Relaxed surfaces of HgMg2Te3 (I-4m2)

Miller indices refer to the conventional cell with roughly a = 4.6 Å, c = 19.2 Å. A slab's termination, or an adsorbate's site, needn't be the most stable one. Unless it was free, the lattice is the bulk crystal's, which may come from another functional.

A (001) slab (4 Hg, 8 Mg and 12 Te atoms), relaxed in r2SCAN+rVV10:
24
Lattice="6.4986 0 0 0 6.4986 0 0 0 33.5479" pbc="T T F"
Hg 0 0 8.602
Te 1.858 1.858 8.728
Te 4.64 4.64 8.728
Mg 3.249 0 10.361
Mg 0 3.249 10.361
Te 4.9 1.598 11.966
Te 1.598 4.9 11.966
Mg 3.249 3.249 13.512
Mg 0 0 13.592
Te 1.64 1.64 15.122
Te 4.858 4.858 15.122
Hg 3.249 0 16.774
Hg 0 3.249 16.774
Te 4.89 1.609 18.426
Te 1.609 4.89 18.426
Mg 0 0 20.035
Mg 3.249 3.249 19.956
Te 1.651 1.651 21.582
Te 4.848 4.848 21.582
Mg 3.249 0 23.187
Mg 0 3.249 23.187
Te 5.107 1.391 24.82
Te 1.391 5.107 24.82
Hg 3.249 3.249 24.946

A (001) slab (2 Hg, 4 Mg and 6 Te atoms), relaxed in r2SCAN+rVV10 with the first 6 atoms held:
12
Lattice="4.5952 0 0 0 4.5952 0 0 0 31.8963" pbc="T T F"
Mg 0 0 11.903
Te 0 2.298 13.471
Hg 2.298 2.298 15.122
Te 2.298 0 16.774
Mg 0 0 18.342
Te 0 2.298 19.929
Te 0 2.298 7.16
Mg 2.298 2.298 8.707
Te 2.298 0 10.362
Mg 2.298 2.298 21.503
Te 2.298 0 23.113
Hg 0 0 24.845
